Relaxed structures: amorphous SiO2/HfO2 with an oxide layer of 75% Te and 25% Mo

Each slab has the added oxide between SiO2 below and HfO2 above. Learned potentials melted, quenched and relaxed it. DFT then relaxed only its middle, for up to 12 steps.

A slab (Hf24Mo2O114Si24Te6), relaxed in r2SCAN:
170
Lattice="10.5 0 0 0 10.5 0 0 0 30" pbc="T T F"
O 0.84 8.941 5.242
O 9.098 7.178 5.484
O 3.725 9.862 5.505
O 5.346 7.885 5.561
O 8.989 4.465 5.746
O 6.382 10.398 5.695
O 1.665 0.791 5.808
O 8.192 1.866 5.901
O 4.191 5.452 5.937
Si 2.143 9.735 5.946
O 2.261 3.598 5.973
O 6.791 5.821 5.961
Si 9.937 8.491 6.021
Si 5.168 9.394 6.128
O 8.937 9.77 6.11
Si 8.383 5.905 6.231
Si 7.77 0.373 6.409
Si 5.375 6.476 6.359
Si 1.586 2.216 6.571
Si 9.028 3.075 6.598
O 0.037 2.566 6.777
Si 2.922 4.879 6.765
O 1.899 6.135 7.004
O 2.336 8.826 7.307
O 10.449 7.977 7.475
Si 1.474 7.513 7.783
O 5.347 9.317 7.757
O 8.534 5.994 7.856
O 7.542 0.557 8.005
O 2.355 1.893 7.957
O 5.153 6.781 7.956
O 8.458 3.424 8.096
O 3.437 4.273 8.195
Si 5.214 8.133 8.872
Si 2.932 2.97 9.01
Si 8.52 4.809 8.966
O 1.442 6.872 9.298
O 9.263 9.322 9.425
Si 7.777 10.066 9.351
O 6.649 8.818 9.615
O 9.858 5.097 9.8
O 4.132 2.431 9.947
O 1.669 3.433 9.856
O 3.949 8.12 9.89
O 7.22 4.921 9.951
O 1.445 9.261 10.328
Si 0.454 6.14 10.384
O 7.987 0.731 10.508
Si 10.334 9.031 10.636
O 10.469 2.138 10.972
Si 2.869 8.773 10.959
O 10.23 7.452 11.091
Si 1.114 3.429 11.402
Si 9.294 1.104 11.453
Si 4.306 2.77 11.525
Si 6.726 4.929 11.506
O 1.193 5.186 11.459
O 3.623 10.085 11.513
O 5.347 4.046 11.688
O 9.944 10.131 11.772
O 6.438 6.489 12.002
O 2.718 2.946 12.095
O 5.121 1.508 12.216
O 7.995 4.324 12.327
O 2.652 7.795 12.27
O 5.966 9.232 12.498
Si 4.814 10.427 12.532
O 8.659 1.793 12.795
O 0.135 3.57 12.912
Si 6.503 7.761 13.039
Si 9.007 3.347 13.144
O 8.088 7.873 13.514
O 3.623 5.375 13.661
Te 1.642 7.077 13.767
O 0.442 8.589 13.762
O 4.237 10.473 14.056
O 5.549 7.394 14.323
Te 1.875 2.99 14.637
O 8.77 3.67 14.7
Te 9.316 8.428 14.896
O 1.053 1.382 15.049
O 5.89 4.713 14.987
Mo 4.633 5.859 14.963
O 2.736 7.57 15.246
O 3.681 2.487 15.43
O 10.162 6.843 15.448
Te 4.919 0.907 15.58
O 6.324 9.617 15.894
Te 7.895 3.246 16.352
O 1.492 3.605 16.397
O 3.616 5.393 16.448
O 7.883 7.453 16.365
O 8.973 1.756 16.557
O 3.778 10.356 16.569
Hf 0.435 1.59 17.09
O 8.921 4.529 17.149
Mo 6.607 8.491 17.183
O 5.137 7.292 17.37
Hf 3.454 3.497 17.468
Hf 9.706 6.397 17.541
Hf 2.927 7.431 17.482
O 4.894 1.877 17.822
O 1.301 6.347 17.864
O 0.278 10.437 17.904
O 2.295 1.746 18.084
O 9.906 8.172 18.158
O 7.731 9.345 18.223
O 5.16 4.308 18.308
O 2.49 9.07 18.473
Hf 3.707 0.171 18.603
O 7.37 6.389 18.771
O 5.396 9.554 18.784
O 7.504 2.602 18.872
O 10.426 2.587 18.869
O 2.589 4.149 19.096
O 3.481 6.613 19.312
Hf 5.422 6.007 19.357
O 9.893 5.783 19.537
Hf 0.03 9.418 19.627
Hf 5.593 2.642 19.696
O 8.838 0.391 19.976
Hf 1.516 5.933 19.963
O 3.774 1.681 20.116
Te 8.961 2.286 20.056
Hf 1.86 2.485 20.161
Hf 7.032 9.622 20.175
Hf 8.344 6.588 20.499
O 8.809 8.436 20.472
O 0.902 0.755 20.63
O 0.926 7.787 20.617
O 6.237 0.909 20.667
O 5.904 4.456 20.663
O 6.266 7.67 20.671
O 0.901 4.203 20.826
O 2.182 2.572 22.348
O 7.43 2.583 22.34
O 2.184 6.078 22.346
O 7.434 6.069 22.339
O 2.18 9.574 22.347
O 7.428 9.571 22.339
O 4.904 2.576 22.534
O 10.156 2.576 22.534
O 4.907 6.075 22.532
O 10.159 6.077 22.539
O 4.903 9.576 22.535
O 10.154 9.576 22.533
Hf 0.773 0.826 22.83
Hf 6.02 0.826 22.822
Hf 0.776 4.325 22.83
Hf 6.027 4.325 22.825
Hf 0.775 7.827 22.832
Hf 6.022 7.826 22.822
Hf 3.442 2.574 23.93
Hf 8.688 2.575 23.923
Hf 3.444 6.074 23.928
Hf 8.688 6.073 23.925
Hf 3.438 9.574 23.93
Hf 8.687 9.574 23.923
O 2.147 0.824 24.302
O 7.397 0.827 24.288
O 2.152 4.327 24.3
O 7.4 4.327 24.3
O 2.15 7.827 24.303
O 7.398 7.822 24.291
O 4.59 0.825 24.354
O 9.837 0.825 24.352
O 4.594 4.324 24.352
O 9.841 4.323 24.354
O 4.592 7.824 24.351
O 9.839 7.827 24.355

A slab (Hf24Mo2O114Si24Te6), relaxed in r2SCAN:
170
Lattice="10.5 0 0 0 10.5 0 0 0 30" pbc="T T F"
O 9.739 0.756 5.077
O 1.187 9.284 5.207
O 9.006 8.667 5.405
O 8.738 3.546 5.504
O 8.251 6.157 5.488
Si 10.173 9.781 5.663
O 3.973 8.956 5.806
O 6.047 0.08 5.922
O 2.245 6.961 5.864
Si 9.345 2.083 5.988
O 5.645 2.652 6.013
O 3.972 4.904 6.013
O 6.487 8.022 6.075
Si 2.411 8.58 6.078
Si 8.047 7.609 6.202
Si 8.325 4.835 6.425
O 3.032 2.526 6.531
Si 5.438 9.182 6.481
Si 4.377 3.445 6.645
Si 6.451 1.424 6.726
O 0.265 2.458 6.654
O 8.058 1.578 6.848
Si 2.793 5.747 6.792
Si 1.647 2.975 7.286
O 1.712 4.614 7.264
O 6.914 4.845 7.272
O 10.213 9.863 7.284
O 9.506 5.06 7.538
O 2.159 9.079 7.614
O 8.411 7.379 7.811
O 3.34 6.514 8.104
O 5.422 9.258 8.124
O 4.755 3.789 8.205
O 0.404 7.352 8.207
Si 0.667 8.96 8.228
O 5.941 1.275 8.258
Si 9.608 6.411 8.436
O 1.731 2.239 8.715
Si 6.05 4.673 8.653
Si 6.024 10.391 9.113
O 7.112 3.814 9.507
O 5.369 5.89 9.533
Si 3.806 6.426 9.647
O 0.527 9.494 9.688
O 7.549 10.111 9.678
O 9.098 6.206 9.932
O 5.079 0.031 10.41
Si 1.977 2.393 10.354
O 3.618 7.859 10.403
O 2.795 5.474 10.497
O 1.053 3.645 10.778
Si 7.419 3.269 10.988
Si 8.079 0.151 11.139
O 1.302 1.105 11.059
O 8.016 1.766 11.065
O 3.436 2.639 11.106
Si 0.654 10.14 11.121
Si 1.608 4.978 11.495
Si 9.2 5.704 11.457
O 8.599 4.21 11.563
O 9.588 10.215 11.627
O 5.984 3.323 11.713
O 0.289 5.89 11.745
Si 3.129 8.355 11.884
O 1.74 9.237 11.925
Si 5.351 10.332 12.002
O 6.962 10.099 12.21
Si 4.604 2.702 12.306
O 8.361 6.625 12.508
O 4.391 9.148 12.525
O 4.905 1.169 12.753
O 2.799 7.103 12.82
O 2.136 4.688 12.999
O 4.404 3.479 13.699
O 0.017 2.805 14.001
O 8.356 4.535 14.237
Mo 2.362 6.02 14.328
Te 0.901 1.18 14.399
O 6.347 6.553 14.361
Te 8.266 6.435 14.471
O 2.635 1.752 14.635
O 0.927 6.77 14.832
O 3.773 6.797 15.197
Te 8.825 2.98 15.277
Hf 3.915 3.035 15.605
O 2.363 4.577 15.593
O 0.216 1.203 16.139
O 7.951 8.68 16.081
Te 5.52 6.455 16.157
O 5.047 4.67 16.32
O 9.902 4.031 16.437
O 7.562 6.051 16.518
O 7.445 3.412 16.645
O 4.977 1.728 16.79
O 2.799 10.142 17.138
O 2.617 2.673 17.24
O 7.656 0.633 17.375
Hf 1.272 4.13 17.371
Mo 7.612 9.346 17.629
Te 1.026 9.834 17.67
Hf 6.585 2.216 18.018
Hf 8.51 5.104 18.051
O 6.064 8.788 18.204
Hf 3.431 1.206 18.39
O 10.445 5.489 18.396
O 2.567 5.219 18.575
O 1.405 8.379 18.806
O 8.809 8.878 18.881
O 1.408 0.611 19.026
O 8.063 3.442 19.033
O 4.896 2.821 19.089
O 0.843 3.244 19.144
O 4.493 7.062 19.336
O 4.792 0.115 19.474
O 7.882 6.333 19.461
O 6.931 1.307 20.006
Te 3.791 5.415 20.007
Hf 4.873 8.801 20.217
Hf 0.781 5.093 20.276
O 3.12 1.57 20.5
Hf 1.169 2.086 20.735
Hf 8.468 7.806 20.681
O 9.873 1.282 20.813
Hf 5.151 1.946 20.841
Hf 8.355 2.507 20.807
O 2.352 6.434 20.795
O 10.24 6.704 20.796
Hf 1.245 8.213 20.786
O 2.469 3.981 21.141
O 6.626 8.811 21.142
O 3.064 9.079 21.201
O 6.452 3.471 21.343
O 10.018 3.87 21.267
O 10.005 9.108 21.267
O 1.213 2.543 22.882
O 4.738 2.544 22.885
O 8.226 2.541 22.888
O 1.228 7.793 22.88
O 4.748 7.795 22.878
O 8.238 7.792 22.883
O 1.231 5.069 23.08
O 4.736 5.07 23.081
O 8.232 5.072 23.086
O 1.229 10.321 23.073
O 4.734 10.322 23.071
O 8.232 10.322 23.08
Hf 2.981 3.963 23.365
Hf 6.484 3.957 23.374
Hf 9.978 3.956 23.371
Hf 2.982 9.212 23.358
Hf 6.484 9.208 23.362
Hf 9.98 9.207 23.364
Hf 1.225 1.294 24.465
Hf 4.73 1.293 24.466
Hf 8.228 1.294 24.473
Hf 1.234 6.546 24.466
Hf 4.739 6.548 24.466
Hf 8.237 6.548 24.473
O 2.973 2.593 24.832
O 9.972 2.591 24.849
O 2.989 7.846 24.829
O 6.489 7.844 24.841
O 9.985 7.843 24.843
O 6.476 0.148 24.889
O 9.981 0.148 24.891
O 2.979 0.153 24.883
O 6.478 2.591 24.851
O 2.985 5.406 24.889
O 6.484 5.402 24.897
O 9.987 5.401 24.895

A slab (Hf24Mo2O114Si24Te6), relaxed in r2SCAN:
170
Lattice="10.5 0 0 0 10.5 0 0 0 30" pbc="T T F"
O 8.508 2.124 5.244
O 0.157 7.94 5.211
O 2.84 7.321 5.294
O 8 7.351 5.255
O 0.565 1.267 5.398
O 2.162 9.77 5.408
O 5.884 2.443 5.483
O 5.411 6.386 5.459
O 3.276 1.653 5.615
O 7.429 4.682 5.612
O 9.048 9.944 5.61
Si 1.643 8.293 5.791
Si 9.534 1 5.877
Si 7.337 3.072 5.917
Si 6.974 6.236 5.93
Si 9.2 8.319 5.861
Si 1.981 0.748 6.024
Si 3.934 6.487 6.153
Si 4.66 1.943 6.433
O 3.195 5.057 6.378
O 4.979 0.571 7.249
O 1.437 8.235 7.388
O 9.583 1.3 7.48
O 7.467 2.858 7.525
O 4.41 3.12 7.522
O 7.012 6.582 7.532
O 9.196 7.953 7.464
O 4.149 7.168 7.595
O 1.915 0.639 7.669
Si 3.121 4.091 7.666
O 1.792 3.168 7.798
O 7.395 0.229 8.095
Si 8.22 1.629 8.284
Si 5.835 0.018 8.502
Si 8.152 7.243 8.492
O 5.627 8.956 8.677
Si 1.863 1.843 8.761
Si 4.394 8.01 8.925
Si 1.706 8.166 8.954
O 3.435 4.683 9.128
O 3.109 8.943 9.252
O 8.626 6.056 9.543
O 7.888 8.465 9.547
O 1.982 6.671 9.569
O 0.464 8.835 9.715
O 5.554 0.836 9.847
O 8.282 2.04 9.813
O 0.599 2.262 9.772
O 2.881 1.275 9.899
O 4.564 6.918 10.1
Si 3.295 5.882 10.176
O 7.518 4.267 11.147
Si 8.154 5.771 11.104
Si 7.792 8.625 11.157
Si 7.997 2.705 11.254
Si 0.534 2.85 11.3
Si 0.407 8.864 11.341
Si 5.771 0.602 11.428
Si 2.617 0.788 11.448
O 0.837 4.469 11.367
O 7.337 7.107 11.611
O 6.645 9.709 11.615
O 3.315 5.321 11.68
O 9.306 9.094 11.706
O 1.59 9.983 11.714
O 0.832 7.367 11.845
O 6.782 1.815 11.943
O 9.512 2.621 11.917
O 4.192 0.585 12.007
O 1.72 2.02 12.1
O 9.334 5.75 12.204
Si 0.43 5.823 12.224
Mo 3.925 5.005 13.47
O 5.613 4.629 13.596
O 1.073 5.644 13.701
O 3.033 3.767 14.312
O 3.732 6.486 14.338
O 1.122 8.45 14.599
O 5.556 9.087 15.055
Te 1.312 6.579 15.358
Te 8.183 0.662 15.812
O 7.971 4.314 15.815
Te 6.513 5.571 15.84
O 10 6.457 15.761
O 9.928 10.298 15.809
Te 1.212 9.691 16.059
O 0.899 4.477 16.437
O 5.246 4.627 16.696
Te 2.343 3.327 16.821
Mo 5.478 9.218 16.751
O 7.411 9.804 16.822
O 4.437 0.054 17.047
O 1.169 1.907 17.111
O 8.207 1.925 17.113
Hf 9.394 4.995 17.059
O 4.573 7.716 17.223
O 0.986 8.259 17.203
O 7.76 6.331 17.307
O 2.235 3.679 18.732
O 9.583 3.569 18.77
O 9.845 6.117 18.761
O 6.275 8.758 18.836
O 2.632 6.26 18.938
O 6.285 0.933 18.978
O 9.723 0.914 19.036
O 9.617 8.597 19.107
O 2.681 8.771 19.134
O 2.668 1.101 19.206
Te 4.675 2.066 19.242
O 6.323 3.412 19.163
O 6.073 6.308 19.205
Hf 7.917 7.324 19.169
Hf 0.889 2.006 19.321
Hf 8.005 2.075 19.29
Hf 4.337 7.371 19.302
Hf 0.961 7.508 19.289
Hf 2.591 4.842 20.47
Hf 6.165 4.848 20.544
Hf 9.715 4.753 20.5
Hf 6.272 9.943 20.509
O 8.024 5.881 20.624
Hf 9.668 9.99 20.553
Hf 2.7 10.101 20.581
O 4.566 0.708 20.693
O 7.951 0.627 20.782
O 4.335 3.322 20.804
O 0.897 5.945 20.761
O 4.312 5.854 20.81
O 0.899 0.612 20.852
O 0.905 3.355 20.912
O 8.115 3.33 20.974
O 0.932 8.617 20.989
O 4.522 8.646 20.954
O 7.852 8.564 20.964
O 2.694 4.483 22.642
O 6.191 4.49 22.639
O 9.693 4.484 22.637
O 2.695 9.731 22.641
O 6.193 9.739 22.637
O 9.69 9.735 22.638
O 2.692 1.954 22.833
O 6.192 1.962 22.831
O 9.693 1.957 22.833
O 2.692 7.204 22.835
O 6.192 7.212 22.838
O 9.693 7.207 22.828
Hf 0.944 3.071 23.123
Hf 4.441 3.074 23.123
Hf 7.943 3.075 23.12
Hf 0.943 8.32 23.12
Hf 4.441 8.323 23.125
Hf 7.943 8.325 23.121
Hf 2.692 0.485 24.225
Hf 6.192 0.488 24.221
Hf 9.691 0.486 24.223
Hf 2.692 5.734 24.226
Hf 6.192 5.738 24.226
Hf 9.692 5.737 24.22
O 4.441 1.634 24.649
O 7.941 1.635 24.646
O 0.942 4.441 24.594
O 4.443 4.442 24.598
O 7.943 4.443 24.594
O 0.939 6.883 24.649
O 7.945 6.885 24.648
O 0.941 9.691 24.592
O 4.443 9.692 24.598
O 7.942 9.693 24.596
O 0.942 1.632 24.652
O 4.44 6.884 24.653

A slab (Hf24Mo2O114Si24Te6), relaxed in r2SCAN:
170
Lattice="10.5 0 0 0 10.5 0 0 0 31" pbc="T T F"
O 2.934 7.616 5.429
O 2.021 5.082 5.583
O 2.283 10.496 5.797
O 10.009 3.853 5.948
O 4.697 5.555 5.987
Si 3.159 6.142 6.113
O 1.854 2.555 6.203
O 7.084 4.106 6.204
Si 2.674 8.983 6.311
Si 1.091 3.98 6.381
O 6.705 0.15 6.562
Si 2.622 1.268 6.781
O 4.266 1.364 6.769
Si 8.585 3.684 6.794
O 9.384 10.019 6.758
Si 6.032 5.204 6.877
O 4.204 9.258 6.888
O 8.49 2.088 7.138
O 6.965 6.523 7.131
O 1.292 8.655 7.143
Si 5.177 0.056 7.168
Si 8.154 0.487 7.289
O 9.471 7.399 7.361
Si 10.236 8.835 7.554
O 2.877 6.383 7.7
O 1.141 4.42 7.947
O 8.774 4.814 7.975
Si 8.352 6.4 7.993
O 2.164 1.002 8.341
O 5.543 4.683 8.351
O 5.476 10.496 8.731
Si 2.068 5.465 8.764
O 8.065 0.122 8.867
O 10.206 9.215 9.134
O 4.38 7.29 9.415
Si 4.748 5.659 9.476
O 3.333 4.885 9.629
O 7.959 6.584 9.581
O 6.937 2.354 9.658
Si 2.836 0.802 9.842
Si 5.792 1.183 9.862
O 1.017 5.953 9.896
Si 9.311 10.346 9.868
O 9.812 1.366 10.037
O 4.229 1.666 10.025
O 3.068 9.673 10.016
O 9.918 3.825 10.331
Si 3.867 8.357 10.549
O 5.68 5.704 10.793
Si 7.298 5.825 10.884
O 1.856 1.362 10.991
Te 8.539 2.616 10.974
Si 0.461 4.869 10.999
O 6.299 0.585 11.286
O 7.694 4.327 11.265
O 8.907 9.76 11.31
O 5.175 8.817 11.354
O 1.681 4.001 11.622
O 2.917 7.574 11.654
Si 1.687 2.446 12.218
O 10.319 5.8 12.159
O 7.779 6.668 12.181
Si 5.76 9.953 12.307
Si 8.641 9.441 12.85
O 3.109 2.318 13.038
Te 3.448 6.299 13.012
Si 9.179 6.563 13.006
O 0.346 2.299 13.071
O 7.035 9.359 13.108
O 4.67 0.131 13.304
O 9.484 8.127 13.298
O 5.011 7.167 13.499
Si 4.328 1.637 13.829
O 5.706 2.497 13.756
O 9.095 0.117 13.897
O 8.159 3.112 14.45
O 6.225 4.957 14.386
O 9.052 5.746 14.413
O 2.456 6.936 14.448
Te 9.894 3.882 14.744
Si 6.558 3.421 14.805
Te 6.318 6.731 15.078
O 3.879 1.598 15.417
O 3.592 4.403 15.436
Mo 8.633 10.344 15.691
O 8.031 8.733 15.79
O 4.881 6.758 16.236
O 6.054 3.145 16.304
O 7.415 0.925 16.352
O 0.987 5.613 16.45
Hf 2.883 6.396 16.432
Mo 3.551 3.042 16.559
O 9.763 3.525 16.568
O 7.425 6.119 16.726
O 10.067 10.398 16.657
O 1.849 2.77 16.895
Te 9.114 6.882 17.063
O 3.037 4.793 17.84
O 2.556 7.713 17.818
Hf 0.845 4.455 17.997
Hf 6.673 2.104 18.083
O 4.388 2.635 18.15
O 8.581 8.178 18.327
O 9.529 5.527 18.357
Te 10.16 1.483 18.483
O 8.399 1.097 18.814
O 7.328 3.65 19.033
O 5.725 0.937 19.312
O 10.168 3.211 19.621
O 0.537 0.399 19.705
O 1.474 5.583 19.669
Hf 2.914 8.089 19.731
O 3.367 9.955 19.713
O 2.288 2.832 19.756
Hf 3.476 4.553 19.875
O 4.289 6.431 19.88
Hf 3.946 1.329 20.079
Hf 8.463 4.716 20.212
O 7.058 6.259 20.234
Hf 8.226 8.031 20.246
O 4.838 3.332 20.762
O 9.506 6.591 20.78
O 1.218 8.173 20.859
O 6.46 8.762 21.121
O 9.194 9.394 21.184
Hf 0.977 2.825 21.424
Hf 0.845 6.186 21.51
Hf 5.56 6.864 21.476
Hf 0.546 10.047 21.58
O 2.259 1.194 21.732
O 2.481 4.654 21.706
O 3.621 7.809 21.779
O 4.793 0.986 21.929
O 7.694 4.004 21.917
O 10.247 4.488 21.937
O 10.137 1.367 22.075
Hf 5.924 3.155 22.473
O 5.105 5.236 22.684
Hf 6.026 10.042 22.693
O 7.026 1.463 22.918
O 7.558 6.544 23.023
O 5.541 7.916 23.304
O 2.014 9.724 23.303
O 1.649 3.08 23.428
O 1.868 6.34 23.443
O 10.025 9.699 23.427
Hf 3.225 1.088 23.565
Hf 8.831 0.945 23.717
O 4.273 2.906 23.718
Hf 3.168 4.701 23.742
Hf 8.864 4.768 23.683
O 9.91 6.558 23.681
Hf 3.456 8.125 23.752
O 9.52 2.864 23.922
O 4.452 10.049 23.989
Hf 8.527 8.067 24.088
O 7.524 9.861 24.086
O 6.955 4.28 24.462
Hf 6.081 6.144 24.541
O 4.086 6.291 24.803
Hf 0.832 9.798 25.016
Hf 0.656 2.913 25.122
Hf 0.771 6.451 25.142
O 2.044 1.129 25.228
O 10.04 0.948 25.41
O 2.125 8.176 25.382
O 2.037 4.555 25.451
O 10.061 4.739 25.463
O 7.357 7.271 25.493
O 10.098 8.208 25.566

A slab (Hf24Mo2O114Si24Te6), relaxed in r2SCAN:
170
Lattice="10.5 0 0 0 10.5 0 0 0 31" pbc="T T F"
O 0.076 7.246 5.477
O 2.615 6.814 5.653
O 7.717 6.801 6.006
O 5.443 2.107 6.144
O 3.907 4.44 6.058
O 1.752 9.341 6.119
O 6.523 4.466 6.195
Si 1.427 7.761 6.229
O 3.986 0.092 6.303
O 5.176 6.732 6.295
Si 9.23 7.217 6.406
Si 3.738 6.014 6.486
O 6.92 10.473 6.489
Si 5.208 3.607 6.621
O 9.103 8.836 6.592
Si 5.449 0.635 6.823
Si 6.545 5.991 6.762
Si 2.524 10.424 7.051
O 1.488 1.186 7.277
Si 8.323 10.082 7.26
O 9.348 0.839 7.462
O 10.342 3.313 7.491
O 9.539 5.99 7.45
O 1.266 7.563 7.845
Si 0.108 1.765 7.971
O 3.376 6.123 8.071
O 5.057 3.62 8.237
Si 10.142 4.735 8.271
O 5.37 0.556 8.443
O 6.45 5.825 8.413
O 2.964 9.984 8.569
O 7.96 9.428 8.686
Si 2.001 6.512 8.842
O 1.083 5.178 8.882
Si 5.653 4.68 9.3
Si 4.172 0.146 9.448
O 9.163 4.522 9.549
O 0.156 1.716 9.593
O 3.613 1.45 10.216
O 6.655 3.86 10.244
O 2.326 7.201 10.212
O 4.472 5.18 10.31
Si 7.989 9.163 10.293
O 4.854 9.771 10.601
O 6.787 8.095 10.675
O 9.505 8.641 10.71
Si 9.581 4.757 11.095
Si 0.216 2.052 11.183
O 7.642 10.477 11.207
O 10.235 6.198 11.292
O 0.192 3.649 11.455
Si 5.505 8.671 11.601
Si 3.134 1.747 11.724
O 1.558 1.458 11.817
Si 6.87 3.871 11.838
Si 4.127 4.736 11.847
Si 2.668 7.226 11.78
Si 10.221 7.706 11.85
O 9.508 1.444 12.034
O 3.482 3.28 12.014
O 4.126 7.876 11.975
O 8.283 4.65 12.084
O 6.992 2.332 12.268
O 1.286 7.952 12.337
Si 7.986 1.053 12.381
O 2.948 5.728 12.366
O 5.624 4.663 12.546
O 3.807 0.811 12.868
O 6.249 8.871 13.025
O 9.253 7.806 13.144
O 7.888 0.638 13.949
Te 7.526 7.39 13.876
O 5.24 2.409 14.597
Mo 4.173 1.023 14.711
O 4.245 6.815 14.827
O 3.533 9.564 15.044
O 8.353 6.019 15.149
O 7.927 8.739 15.073
O 2.904 1.673 15.61
O 5.673 0.214 15.686
Te 7.194 1.36 15.652
Te 9.949 5.116 15.722
Mo 3.535 7.969 15.854
O 1.877 7.421 16.282
O 9.237 3.602 16.427
Si 8.254 8.967 16.654
O 8.019 0.098 16.822
O 9.747 8.752 17.162
O 10.224 6.02 17.361
O 4.46 7.908 17.372
O 7.21 7.99 17.387
O 5.988 2.514 17.573
Te 4.761 3.844 17.62
Hf 0.737 7.731 18.023
O 5.867 5.273 18.278
O 1.856 9.334 18.485
O 1.392 4.065 18.648
Hf 5.948 7.447 18.727
Te 10.057 4.121 19.209
O 4.195 3.647 19.473
O 1.583 6.667 19.582
O 7.023 8.828 19.846
O 10.09 8.099 19.884
O 10.238 2.427 19.969
O 4.327 8.684 19.994
O 7.112 6.429 20.113
Te 9.209 9.84 20.054
O 3.999 0.763 20.238
Hf 2.437 4.9 20.187
O 4.2 6.071 20.235
Hf 2.464 9.857 20.217
O 7.239 0.9 20.279
Hf 5.966 4.807 20.531
O 0.487 0.04 20.667
O 7.716 3.807 20.656
Hf 5.716 10.135 20.698
O 0.256 4.954 20.83
O 2.234 3.218 21.408
Hf 0.53 6.974 21.503
O 2.189 8.445 21.596
Hf 0.573 1.852 21.713
Hf 7.383 2.203 21.737
Hf 4.021 7.427 21.74
Hf 3.9 2.13 21.765
O 5.484 3.358 21.849
Hf 7.474 7.557 21.768
O 8.738 9.233 21.763
O 2.303 5.981 22.132
O 5.694 8.676 22.133
O 2.291 0.796 22.228
O 5.782 6.088 22.231
O 9.176 6.487 22.223
O 5.659 0.9 22.293
O 9.197 1.383 22.26
O 0.464 2.082 23.888
O 3.955 2.082 23.887
O 7.461 2.077 23.885
O 0.467 7.329 23.869
O 3.95 7.33 23.87
O 7.461 7.324 23.866
O 0.463 4.8 24.08
O 3.962 4.801 24.081
O 7.462 4.795 24.071
O 0.465 10.054 24.07
O 3.961 10.054 24.07
O 7.463 10.05 24.064
Hf 2.212 0.673 24.368
Hf 5.713 0.668 24.363
Hf 9.214 0.667 24.363
Hf 2.212 5.917 24.359
Hf 5.713 5.912 24.354
Hf 9.212 5.911 24.354
Hf 7.463 8.576 25.45
Hf 0.462 3.33 25.475
Hf 3.962 3.331 25.474
Hf 7.462 3.328 25.471
Hf 0.464 8.577 25.455
Hf 3.961 8.579 25.456
O 5.713 2.032 25.84
O 9.212 2.03 25.843
O 2.211 7.285 25.834
O 5.711 7.283 25.821
O 9.214 7.28 25.822
O 2.211 2.035 25.85
O 2.212 4.48 25.893
O 5.715 4.477 25.893
O 9.209 4.475 25.892
O 2.213 9.727 25.887
O 5.714 9.723 25.882
O 9.211 9.72 25.88
